Relaxed structures: amorphous SiO2/HfO2 with an oxide layer of 50% Ge and 50% Sn

Each slab has the added oxide between SiO2 below and HfO2 above. Learned potentials melted, quenched and relaxed it. DFT then relaxed only its middle, for up to 12 steps.

A slab (Ge4Hf24O112Si24Sn4), relaxed in r2SCAN:
168
Lattice="10.5 0 0 0 10.5 0 0 0 29" pbc="T T F"
O 7.487 4.775 5.081
O 4.785 4.361 5.191
O 6.222 2.207 5.354
O 9.976 4.324 5.515
O 9.567 6.902 5.546
O 2.153 3.563 5.551
Si 6.265 3.812 5.64
O 0.274 1.742 5.84
Si 8.825 5.439 5.844
O 1.538 8.068 5.767
O 9.984 9.557 5.936
O 6.051 10.086 5.913
O 8.296 1.01 6.007
Si 0.625 3.317 6.085
Si 3.409 4.463 6.074
O 2.889 5.972 6.095
O 4.306 8.141 6.17
Si 6.728 1.001 6.337
Si 10.488 8.053 6.285
Si 9.77 0.587 6.428
Si 2.859 7.511 6.535
Si 5.507 8.925 6.917
O 6.395 3.799 7.26
O 8.242 5.737 7.331
O 6.797 7.999 7.355
O 0.604 3.731 7.639
O 3.838 4.085 7.607
O 0.049 7.833 7.936
O 9.853 0.628 8.035
O 6.477 1.127 7.965
Si 7.15 6.618 8.148
O 2.609 7.785 8.119
O 4.895 9.647 8.235
Si 5.287 4.387 8.27
O 5.663 5.964 8.336
Si 1.279 7.227 8.867
Si 5.639 0.283 9.101
Si 0.507 4.261 9.114
O 1.452 5.604 9.136
O 9.568 4.848 9.436
Si 10.097 1.447 9.522
O 5.211 3.803 9.748
O 7.772 6.701 9.654
O 4.576 1.256 9.837
O 0.565 2.77 9.806
O 8.647 1.91 10.198
O 1.115 7.887 10.295
O 6.495 10.061 10.28
O 0.408 0.382 10.414
Si 8.624 5.587 10.495
Si 4.897 2.571 10.734
O 7.652 4.384 10.978
O 8.672 8.865 11.033
Si 7.822 2.809 11.3
Sn 0.054 9.213 11.252
O 6.299 2.275 11.509
Si 7.226 9.333 11.514
O 3.661 2.92 11.698
O 9.487 6.177 11.716
O 1.544 4.574 12.068
O 6.367 8.077 12.138
O 8.592 2.71 12.74
Si 2.55 3.47 12.742
O 0.8 8.168 12.72
Sn 0.655 6.167 12.801
O 7.454 10.318 12.816
O 1.667 2.198 13.234
O 10.154 10.439 13.275
O 4.544 6.605 13.439
Si 5.521 7.894 13.501
O 4.803 9.313 13.825
O 3.383 4.211 13.961
Si 8.588 10.311 13.952
O 2.085 6.463 14.253
Ge 8.107 3.112 14.395
O 7.803 4.873 14.359
Si 3.528 5.773 14.426
O 10.072 6.733 14.408
Sn 0.271 1.617 14.465
O 2.292 9.481 14.465
Hf 0.488 8.703 14.688
O 8.599 1.208 14.8
O 6.434 7.565 14.841
O 8.8 8.947 14.806
O 6.464 2.733 15.028
Si 3.756 9.718 15
O 9.8 3.32 15.141
Hf 8.277 6.512 15.21
O 3.845 0.835 15.373
O 0.41 0.134 15.82
O 1.501 2.578 15.946
O 4.146 5.838 15.988
O 4.125 8.873 16.342
Ge 2.907 1.717 16.527
Ge 5.827 2.573 16.605
O 0.754 8.22 16.606
O 9.443 5.577 16.724
Sn 5.437 7.442 16.737
O 4.069 3.042 16.925
O 1.579 5.481 16.928
Hf 0.247 3.951 16.953
O 7.12 6.369 16.978
O 5.896 1.029 17.374
Hf 0.439 9.983 17.712
O 6.452 3.783 17.764
O 2.282 0.795 17.916
O 6.471 8.83 17.948
Hf 3.28 5.08 17.976
Hf 0.504 6.841 18.135
O 9.327 3.202 18.159
O 9.4 0.468 18.336
O 9.448 8.308 18.282
Hf 8.14 5.187 18.429
O 4.356 6.861 18.382
O 1.859 3.488 18.469
Ge 7.851 8.258 18.984
Hf 5.886 0.033 19.122
O 10.031 5.48 19.13
O 1.471 8.727 19.05
O 2.128 6.197 19.269
Hf 9.199 1.888 19.63
Hf 5.851 3.118 19.64
O 7.55 6.69 19.598
O 7.172 1.531 19.721
O 4.462 1.564 19.657
Hf 2.446 2.072 19.685
Hf 3.112 7.913 19.674
O 4.148 4.25 19.834
O 4.29 9.486 19.998
O 0.664 1.382 20.092
O 7.59 4.106 20.092
O 7.546 9.599 20.068
O 2.419 3.011 21.691
O 5.921 3.008 21.689
O 9.416 3.01 21.688
O 2.423 8.261 21.695
O 5.917 8.259 21.689
O 9.418 8.259 21.692
O 2.419 0.289 21.887
O 5.917 0.288 21.888
O 9.418 0.286 21.885
O 2.419 5.539 21.886
O 5.919 5.537 21.883
O 9.419 5.538 21.886
Hf 0.668 4.426 22.173
Hf 4.169 4.425 22.172
Hf 7.668 4.425 22.172
Hf 0.668 9.676 22.176
Hf 4.168 9.674 22.177
Hf 7.666 9.675 22.174
Hf 2.418 1.762 23.276
Hf 5.918 1.762 23.276
Hf 9.417 1.763 23.273
Hf 2.42 7.01 23.278
Hf 5.919 7.011 23.274
Hf 9.419 7.011 23.277
O 0.665 3.058 23.647
O 4.17 3.057 23.647
O 7.668 3.059 23.65
O 7.666 8.308 23.648
O 0.668 0.617 23.7
O 4.166 0.615 23.702
O 7.668 0.616 23.698
O 0.67 5.865 23.7
O 4.17 5.864 23.698
O 7.669 5.866 23.698
O 0.667 8.307 23.651
O 4.172 8.306 23.653

A slab (Ge4Hf24O112Si24Sn4), relaxed in r2SCAN:
168
Lattice="10.5 0 0 0 10.5 0 0 0 29" pbc="T T F"
O 8.751 1.072 5.102
O 0.899 1.515 5.219
O 9.747 3.645 5.31
O 7.981 8.925 5.38
O 6.188 0.344 5.58
O 3.649 1.097 5.634
O 9.071 6.394 5.586
Si 9.928 2.061 5.69
Si 7.746 10.481 5.819
O 7.373 4.471 5.959
Si 8.949 4.845 6.091
Si 2.13 1.106 6.218
Si 8.864 7.868 6.261
O 10.311 8.581 6.34
Si 5.07 1.144 6.432
O 5.533 2.681 6.599
O 1.906 10.106 6.794
Si 6.373 3.944 7.109
O 9.815 1.931 7.319
O 8.029 0.079 7.425
O 2.064 2.247 7.351
O 5.334 5.141 7.45
Si 0.784 9.171 7.477
O 9.45 4.824 7.648
O 8.181 7.773 7.746
O 4.922 0.519 7.932
O 1.421 7.861 8.163
Si 9.256 0.728 8.258
O 7.304 3.575 8.403
O 10.433 10.126 8.489
O 3.167 4.187 8.599
Si 4.35 5.271 8.719
Si 2.384 2.801 8.814
O 3.718 6.763 8.798
Si 8.543 4.485 8.934
Si 2.144 7.037 9.308
Si 7.873 7.428 9.294
Si 4.527 0.645 9.499
O 8.023 5.857 9.535
O 3.317 1.71 9.58
O 1.189 5.756 9.614
O 9.015 1.284 9.748
O 1.284 3.172 9.919
O 6.424 7.565 10.012
O 4.044 9.701 10.041
O 9.501 3.986 10.098
O 5.166 5.18 10.104
O 8.972 8.306 10.079
O 5.783 1.098 10.418
Si 0.508 4.506 10.419
O 2.167 7.994 10.62
Si 5.665 6.46 11.008
Si 3.534 8.665 11.158
Si 9.266 1.264 11.358
O 4.466 7.415 11.527
Si 9.175 8.686 11.63
O 9.652 10.229 11.793
Si 6.257 1.591 11.897
O 7.863 1.793 11.947
O 0.45 5.015 11.955
O 10.411 2.198 12.056
O 5.428 2.902 12.27
O 6.22 5.746 12.337
O 10.191 7.627 12.28
O 7.703 8.574 12.296
O 3.379 9.437 12.584
O 6.043 0.382 13.001
Si 0.309 6.295 12.963
O 1.831 6.633 13.396
O 2.25 1.664 13.455
Sn 5.331 4.395 13.559
Ge 6.957 9.479 13.557
Ge 0.602 2.256 13.667
Si 4.106 9.147 13.98
O 5.586 8.546 14.073
O 9.968 5.934 14.287
O 4.006 5.593 14.441
O 10.076 1.25 14.642
O 0.866 3.648 14.684
O 6.856 4.477 14.75
Si 2.756 6.542 14.709
Ge 3.335 1.761 14.818
O 4.569 2.911 14.899
O 3.275 8.108 14.936
O 8.071 9.583 14.86
O 3.919 10.48 14.952
O 0.965 9.201 15.519
Hf 9.775 10.156 15.636
Hf 0.071 4.983 15.91
O 1.834 6.201 16.038
O 2.415 1.4 16.297
Hf 7.474 4.596 16.503
Hf 2.585 9.703 16.485
O 9.133 3.492 16.59
O 8.84 6.142 16.715
O 9.348 0.118 17.491
O 3.431 8.166 17.566
O 6.903 3.143 17.908
O 1.299 10.361 17.904
O 0.567 5.209 17.993
O 6.574 5.686 18.003
O 6.909 0.664 18.099
O 3.775 2.937 18.145
Hf 8.726 1.946 18.184
O 3.706 5.787 18.232
O 0.114 7.958 18.208
O 6.941 8.215 18.238
Hf 1.88 6.862 18.311
O 3.796 0.275 18.37
Hf 2.083 1.744 18.39
O 0.207 2.436 18.438
Sn 8.737 7.202 18.415
Sn 5.165 7.194 18.494
Sn 5.355 1.824 18.595
Hf 0.139 9.722 19.471
Hf 7.103 9.831 19.635
O 8.755 3.394 19.701
Hf 0.196 4.197 19.676
Hf 3.656 4.423 19.708
Hf 7.038 4.527 19.695
O 2.055 8.561 19.774
O 8.852 8.697 19.808
O 5.005 8.767 19.78
O 1.997 3.273 19.906
O 8.81 5.89 19.945
Ge 3.439 9.716 19.872
O 8.893 0.682 19.997
O 5.416 3.371 20.022
O 1.862 5.833 20.092
O 1.969 0.578 20.156
O 5.536 0.695 20.232
O 5.406 5.969 20.171
O 0.148 4.766 21.762
O 3.64 4.758 21.76
O 7.141 4.76 21.757
O 0.14 10.015 21.757
O 3.641 10.01 21.755
O 7.146 10.009 21.756
O 0.143 2.043 21.948
O 3.643 2.036 21.952
O 7.145 2.036 21.951
O 0.145 7.292 21.951
O 3.643 7.285 21.954
O 7.144 7.286 21.952
Hf 1.891 0.925 22.238
Hf 5.392 0.923 22.239
Hf 8.895 0.924 22.241
Hf 1.893 6.173 22.246
Hf 5.393 6.172 22.243
Hf 8.895 6.175 22.242
Hf 0.144 3.509 23.343
Hf 3.642 3.508 23.343
Hf 7.144 3.507 23.341
Hf 0.144 8.761 23.341
Hf 3.644 8.759 23.34
Hf 7.145 8.759 23.34
O 1.893 4.803 23.722
O 5.391 4.801 23.715
O 8.89 4.801 23.713
O 1.892 10.054 23.71
O 5.393 10.052 23.712
O 8.892 10.052 23.716
O 1.891 2.36 23.767
O 5.394 2.36 23.765
O 8.895 2.36 23.769
O 1.893 7.613 23.77
O 5.394 7.611 23.766
O 8.895 7.61 23.768

A slab (Ge4Hf24O112Si24Sn4), relaxed in r2SCAN:
168
Lattice="10.5 0 0 0 10.5 0 0 0 30" pbc="T T F"
O 8.5 3.417 5.296
O 6.526 1.433 5.814
Si 7.221 2.867 6.216
O 3.839 0.305 6.384
O 5.876 3.805 6.429
Si 9.366 3.855 6.686
Si 5.399 0.698 6.781
O 9.153 5.465 6.838
O 0.466 3.497 6.906
O 6.089 9.77 7.048
O 1.533 9.385 7.235
Si 2.679 0.043 7.532
O 3.312 3.668 7.529
O 8.234 2.994 7.568
O 7.688 7.738 7.626
Si 4.943 3.433 7.739
O 1.906 1.447 7.764
Si 1.785 3.06 7.831
O 5.182 1.82 7.971
Si 8.811 6.591 7.959
O 10.291 7.312 8.151
Si 6.584 8.789 8.216
Si 1.046 8.331 8.414
O 5.242 8.067 8.838
O 5.672 4.279 8.919
O 2.461 7.602 8.857
O 3.459 9.999 8.878
O 8.081 5.749 9.156
O 1.367 3.552 9.327
O 7.314 9.8 9.265
Si 3.756 8.474 9.41
O 0.505 9.265 9.628
O 8.615 1.225 10.241
O 3.52 5.047 10.315
Si 5.083 4.527 10.407
Si 2.063 4.318 10.614
Si 7.921 5.231 10.698
Si 7.819 10.392 10.663
O 8.354 3.689 10.937
O 3.865 8.554 11.01
O 0.919 5.35 11.086
O 6.313 5.404 11.062
Si 10.455 9.148 11.116
O 4.918 3.135 11.227
O 8.855 9.296 11.277
O 0.15 2.318 11.375
Si 9.055 2.299 11.357
O 8.915 6.071 11.683
O 0.424 7.76 11.737
O 6.762 0.327 11.849
O 2.34 3.332 11.904
O 0.758 10.277 11.899
Si 10.495 6.262 12.044
Si 3.957 8.54 12.614
Si 1.101 2.582 12.656
O 8.669 1.672 12.845
Si 4.931 3.124 12.846
O 3.698 7.005 13.057
Si 7.118 1.284 13.153
O 6.484 2.782 13.167
O 5.436 8.964 13.199
O 2.904 9.56 13.288
Si 1.452 10.264 13.345
O 4.528 4.566 13.436
O 1.539 1.359 13.623
O 0.204 3.546 13.567
O 0.333 6.101 13.624
O 4.148 2.001 13.697
Si 4.576 6.045 14.023
O 6.159 6.513 14.083
O 0.507 9.459 14.373
Ge 6.378 8.194 14.453
O 6.624 0.672 14.609
Si 0.176 4.794 14.578
O 7.919 8.762 15.039
O 9.157 4.912 15.149
Sn 4.98 1.635 15.448
O 4.004 6.202 15.517
O 1.322 4.533 15.675
Sn 9.925 8.889 15.839
O 3.653 0.289 16.012
O 6.735 3.733 15.998
O 5.59 8.605 16.06
Ge 8.439 3.888 16.332
O 9.293 2.413 16.414
O 4.268 3.333 16.378
O 9.715 7.188 16.683
O 8.925 10.39 16.75
Hf 7 9.909 16.909
O 6.101 1.246 17.118
Ge 5.512 4.47 17.122
O 6.295 6.114 17.117
O 0.857 9.979 17.112
O 1.703 1.824 17.185
Hf 2.363 3.764 17.162
Hf 4.405 7.286 17.186
Ge 2.573 10.48 17.326
Hf 10.29 1.24 17.648
O 3.062 8.715 17.696
O 8.741 4.731 17.924
O 3.967 5.301 17.919
Sn 8.189 6.644 17.925
O 7.618 8.452 18.232
O 1.417 5.087 18.331
O 6.036 3.622 18.61
O 6.328 10.135 18.903
O 10.308 2.877 19.022
O 3.011 0.306 19.066
O 4.902 7.639 19.134
Sn 6.09 1.554 19.176
O 2.999 3.21 19.164
O 9.88 0.265 19.429
O 9.805 6.968 19.441
Hf 10.358 4.958 19.52
O 7.13 6.319 19.78
Hf 3.07 5.197 19.918
O 2.421 7.003 19.923
Hf 3.216 8.773 19.925
O 7.725 2.229 20.027
Hf 6.497 8.436 20.156
Hf 6.781 4.401 20.313
Hf 10.071 8.8 20.256
Hf 2.978 1.83 20.527
O 4.952 1.74 20.718
Hf 9.758 1.961 20.667
O 8.753 4.392 20.842
O 4.853 4.775 20.85
O 1.384 9.36 20.791
O 1.312 4.615 20.86
O 8.276 9.321 20.875
O 4.859 9.425 20.898
O 1.144 1.571 21.078
O 3.101 3.081 22.47
O 6.597 3.084 22.473
O 10.103 3.088 22.468
O 3.102 8.332 22.461
O 6.602 8.336 22.465
O 10.101 8.338 22.469
O 3.103 0.359 22.664
O 6.604 0.363 22.658
O 10.103 0.364 22.656
O 3.101 5.606 22.657
O 6.603 5.611 22.66
O 10.101 5.615 22.667
Hf 1.352 9.746 22.948
Hf 4.853 9.746 22.948
Hf 8.353 9.747 22.948
Hf 1.349 4.496 22.952
Hf 4.852 4.492 22.951
Hf 8.352 4.498 22.954
Hf 3.103 7.08 24.045
Hf 6.603 7.082 24.049
Hf 3.102 1.829 24.054
Hf 6.603 1.829 24.054
Hf 10.104 1.831 24.05
Hf 10.103 7.085 24.054
O 1.348 3.123 24.426
O 4.848 3.125 24.43
O 8.354 3.123 24.424
O 1.354 8.375 24.42
O 4.851 8.374 24.419
O 8.352 8.377 24.422
O 1.351 0.681 24.477
O 4.855 0.683 24.475
O 8.353 0.681 24.476
O 1.354 5.934 24.478
O 4.852 5.933 24.471
O 8.35 5.935 24.483

A slab (Ge4Hf24O112Si24Sn4), relaxed in r2SCAN:
168
Lattice="10.5 0 0 0 10.5 0 0 0 29" pbc="T T F"
O 1.021 2.878 5.216
O 8.848 3.365 5.196
O 9.662 0.844 5.346
O 8.934 8.699 5.343
O 3.728 3.622 5.381
O 1.872 5.429 5.403
O 8.555 5.945 5.425
O 5.6 1.878 5.684
Si 10.038 2.383 5.736
O 6.349 4.383 5.678
Si 2.183 3.877 5.811
Si 7.954 4.515 5.942
O 3.03 7.819 6.03
Si 5.149 3.364 6.13
Si 9.135 7.288 6.145
Si 8.817 10.15 6.078
O 4.617 9.996 6.198
O 7.244 10.468 6.195
O 0.26 7.228 6.322
Si 1.817 6.752 6.358
Si 5.798 0.552 6.574
Si 4.233 8.568 6.865
O 5.679 7.827 7.06
O 10.024 2.492 7.364
O 2.139 3.711 7.432
O 8.223 7.359 7.504
O 8.171 4.303 7.557
O 9.385 9.998 7.579
O 4.959 3.397 7.757
O 2.187 6.271 7.869
O 5.723 0.973 8.157
Si 6.803 7.678 8.229
Si 9.48 3.697 8.306
O 0.044 4.913 8.408
O 3.749 8.803 8.379
O 1.15 9.013 8.377
Si 1.66 4.864 8.464
Si 5.38 2.358 8.946
Si 10.202 9.527 8.861
O 6.464 6.427 9.242
O 6.758 8.978 9.243
Si 2.42 8.875 9.387
O 9.222 2.984 9.7
O 2.646 4.6 9.734
O 9.535 8.345 9.718
O 10.374 0.33 9.788
O 6.643 2.943 9.764
O 4.32 2.067 10.157
O 1.357 2.485 10.218
O 2.362 10.311 10.217
O 2.114 7.648 10.488
Si 1.157 0.897 10.587
Si 7.95 3.304 10.611
Si 6.928 6.062 10.743
O 8.013 4.906 10.793
Si 1.823 3.891 10.926
O 0.806 5.184 11.187
Sn 6.345 9.245 11.167
O 7.77 7.402 11.322
Si 9.238 8.176 11.273
O 6.135 0.64 11.412
Si 4.799 1.545 11.648
Si 1.343 6.697 11.634
O 5.807 5.889 11.855
O 8.763 9.607 11.928
O 8.206 2.594 12.003
O 10.42 7.423 12.008
O 0.763 0.931 12.149
O 4.757 8.498 12.072
O 2.396 3.498 12.377
O 3.664 0.739 12.46
O 5.229 2.833 12.535
O 2.229 6.426 12.955
O 6.938 8.895 13.392
Sn 3.526 9.497 13.445
Sn 1.167 2.309 13.468
O 1.616 9.094 13.522
Si 8.296 2.423 13.597
Hf 5.705 7.025 13.567
Si 8.32 9.789 13.555
O 8.008 0.84 13.865
O 9.754 2.89 14.151
Ge 5.486 3.41 14.155
O 7.221 3.399 14.331
O 4.701 5 14.271
O 9.495 9.225 14.487
Hf 2.667 5.326 14.582
O 4.257 7.923 14.579
O 0.727 0.961 14.869
O 1.694 3.616 14.898
Ge 0.68 9.686 14.882
O 3.464 0.039 15.144
O 6.552 6.954 15.281
O 4.863 2.488 15.504
Ge 4.713 0.831 16.047
O 6.032 10.181 15.972
O 2.381 6.183 16.227
Hf 0.169 2.464 16.348
Hf 5.548 8.299 16.361
O 1.199 9.291 16.445
O 1.899 1.679 17.101
O 9.522 1.498 17.505
O 0.525 3.986 17.567
O 4.209 0.706 17.733
O 3.986 8.153 17.705
O 9.083 7.54 17.907
O 8.314 4.861 17.953
O 6.559 7.795 17.957
Hf 2.34 9.961 18.012
O 3.412 4.488 18.215
Hf 2.356 6.425 18.293
Ge 7.742 6.444 18.448
Sn 2.143 2.952 18.599
O 1.505 8.226 18.735
O 1.144 0.327 19.199
O 5.949 2.715 19.227
Hf 9.779 4.405 19.337
O 0.744 5.934 19.339
O 6.162 5.989 19.412
Hf 9.832 1.086 19.485
Hf 10.136 7.939 19.476
Hf 5.082 8.112 19.546
Hf 5.109 0.927 19.616
Hf 4.983 4.367 19.571
O 6.167 9.796 19.675
O 0.634 2.832 19.823
O 3.617 6.427 19.917
O 3.619 9.737 19.869
O 9.129 9.71 19.924
O 3.534 2.588 20.007
O 8.69 2.75 20.012
O 8.764 6.302 20.034
O 4.711 0.995 21.64
O 9.958 0.992 21.62
O 4.709 4.493 21.639
O 9.959 4.487 21.624
O 4.712 7.989 21.638
O 9.959 7.992 21.622
O 2.183 0.991 21.827
O 7.43 0.988 21.824
O 2.185 4.487 21.83
O 7.43 4.489 21.817
O 2.186 7.992 21.829
O 7.431 7.988 21.814
Hf 3.301 2.739 22.125
Hf 8.548 2.739 22.102
Hf 3.302 6.24 22.122
Hf 8.549 6.238 22.102
Hf 3.3 9.742 22.122
Hf 8.547 9.738 22.101
Hf 0.707 0.988 23.21
Hf 5.966 0.987 23.221
Hf 0.711 4.486 23.212
Hf 5.966 4.488 23.219
Hf 0.71 7.989 23.21
Hf 5.968 7.986 23.217
O 1.858 2.736 23.646
O 4.672 2.743 23.599
O 7.114 2.74 23.635
O 9.916 2.738 23.577
O 1.857 6.239 23.639
O 4.671 6.24 23.598
O 7.115 6.238 23.633
O 9.917 6.239 23.576
O 1.856 9.739 23.643
O 4.67 9.742 23.593
O 7.114 9.733 23.635
O 9.915 9.744 23.576

A slab (Ge4Hf24O112Si24Sn4), relaxed in r2SCAN:
168
Lattice="10.5 0 0 0 10.5 0 0 0 29" pbc="T T F"
O 0.058 4.29 5.06
O 0.013 8.662 5.052
O 8.322 10.027 5.13
O 9.067 2.102 5.168
O 1.52 6.485 5.302
O 8.272 7.332 5.325
O 6.614 1.457 5.449
O 2.605 4.09 5.425
O 2.578 8.879 5.391
O 8.034 4.657 5.522
Si 9.26 3.594 5.729
Si 9.034 8.709 5.701
Si 8.101 0.973 5.804
Si 1.323 4.971 5.799
Si 1.286 8.006 5.78
O 4.821 10.1 5.815
O 4.25 2.17 5.909
O 4.728 7.453 5.946
O 4.949 4.838 6.247
Si 3.943 8.838 6.242
Si 5.319 1.043 6.305
Si 3.852 3.66 6.337
Si 8.076 6.075 6.329
Si 5.199 6.271 6.952
O 6.773 6.34 7.213
O 9.481 3.463 7.346
O 9.126 8.83 7.326
O 8.233 0.871 7.427
O 1.112 4.947 7.427
O 9.29 6.03 7.41
O 1.049 8.034 7.393
O 3.565 8.89 7.821
O 5.707 0.946 7.895
O 3.523 3.583 7.897
Si 10.117 4.784 8.05
Si 10.39 8.672 8.328
O 4.507 6.543 8.399
Si 7.152 0.854 8.646
O 1.491 1.993 8.674
O 0.192 10.189 8.781
Si 4.153 7.989 9.02
Si 2.689 3.047 9.176
O 7.495 2.316 9.374
O 9.665 4.385 9.549
O 5.553 8.584 9.505
Si 0.592 1.006 9.607
O 7.554 10.163 9.599
O 10.149 7.717 9.667
O 2.211 4.434 9.894
Si 8.772 3.061 10.078
O 3.098 7.95 10.221
O 9.864 1.847 10.258
O 3.497 2.212 10.345
Si 6.755 9.05 10.433
O 7.771 7.837 10.742
O 1.441 0.395 10.868
Si 9.312 7.521 11.076
O 8.168 3.714 11.428
Si 2.337 4.687 11.502
Si 3.102 7.604 11.812
O 6.257 9.746 11.776
Si 3.952 2.518 11.899
O 9.265 6.128 11.917
O 2.228 6.241 11.938
O 5.443 1.862 12.045
O 3.829 4.161 11.985
O 9.998 8.739 12.04
O 1.209 3.733 12.113
Ge 0.977 9.843 12.15
O 4.58 7.476 12.419
Si 8.599 4.761 12.6
O 2.321 8.84 12.557
O 3.069 2.066 13.232
O 0.222 0.377 13.356
Sn 5.853 8.683 13.369
Si 6.083 1.406 13.476
O 7.241 5.072 13.515
Hf 0.551 2.648 13.629
O 9.581 3.946 13.564
O 7.668 1.307 13.767
O 7.731 8.253 13.763
O 5.316 0.086 14.102
Sn 9.347 9.271 14.155
O 5.587 2.73 14.372
O 0.377 8.152 14.699
O 1.685 3.614 14.94
Ge 6.545 4.217 14.887
Sn 3.613 3.109 15.096
O 4.957 8.292 15.078
O 4.877 4.861 15.255
O 10.156 2.272 15.554
Sn 8.291 1.499 15.789
O 9.074 10.179 15.806
Ge 1.489 8.333 16.019
O 2.604 9.649 15.989
O 3.789 1.452 16.115
O 7.575 3.463 16.05
Hf 4.573 10.118 16.104
O 2.518 6.887 16.19
Hf 4.629 6.725 16.324
O 6.512 0.788 16.499
O 6.616 6.438 16.535
Hf 0.867 3.153 16.976
O 2.85 3.426 17.11
O 0.736 7.96 17.611
O 0.677 5.018 17.747
O 4.625 8.37 17.678
O 3.865 5.64 17.833
O 8.58 1.279 17.948
O 1.367 1.392 17.921
O 4.775 0.372 18.05
Ge 7.25 6.783 18.118
O 8.849 6.087 18.333
Hf 1.936 6.353 18.268
Hf 6.617 1.379 18.429
Hf 3.315 1.809 18.354
O 7.87 8.377 18.54
O 5.295 2.897 18.742
O 10.325 3.037 18.828
Hf 10.164 1.046 19.214
O 6.116 6.098 19.242
Hf 9.767 8.087 19.253
Hf 4.741 9.363 19.434
Hf 4.58 4.769 19.456
Hf 9.661 4.755 19.532
O 0.281 9.704 19.505
O 3.155 0.175 19.795
O 6.452 10.371 19.794
O 3.01 3.223 19.858
O 7.891 3.508 19.942
O 0.52 6.618 19.859
O 2.985 5.955 20.124
O 8.878 0.805 20.834
O 0.898 1.328 21.016
O 3.824 8.714 21.101
O 0.573 4.439 21.158
O 8.904 5.617 21.254
O 9.076 8.447 21.31
O 5.487 4.831 21.37
O 6.392 8.205 21.451
Hf 1.995 3 21.616
Hf 6.979 3.312 21.637
Hf 7.421 10.051 21.719
Hf 2.28 10.154 21.651
O 6.284 1.39 21.791
Hf 1.887 6.261 21.873
O 1.429 8.23 21.988
O 3.308 1.55 22.143
Hf 7.559 6.734 22.399
Hf 9.978 1.236 22.561
O 2.923 4.456 22.622
O 8.612 2.731 22.683
Hf 9.767 4.543 22.779
Hf 4.766 8.37 22.854
Hf 10.151 8.514 23.02
O 7.489 4.806 23.085
O 3.47 6.784 23.08
Hf 4.894 1.141 23.224
O 0.575 2.924 23.204
Hf 4.777 5.044 23.185
O 8.801 10.192 23.227
O 0.799 10.286 23.172
O 0.35 6.203 23.265
O 6.085 9.951 23.345
O 3.572 9.933 23.384
O 5.855 6.756 23.618
O 5.224 3.091 23.699
O 8.617 7.492 23.791
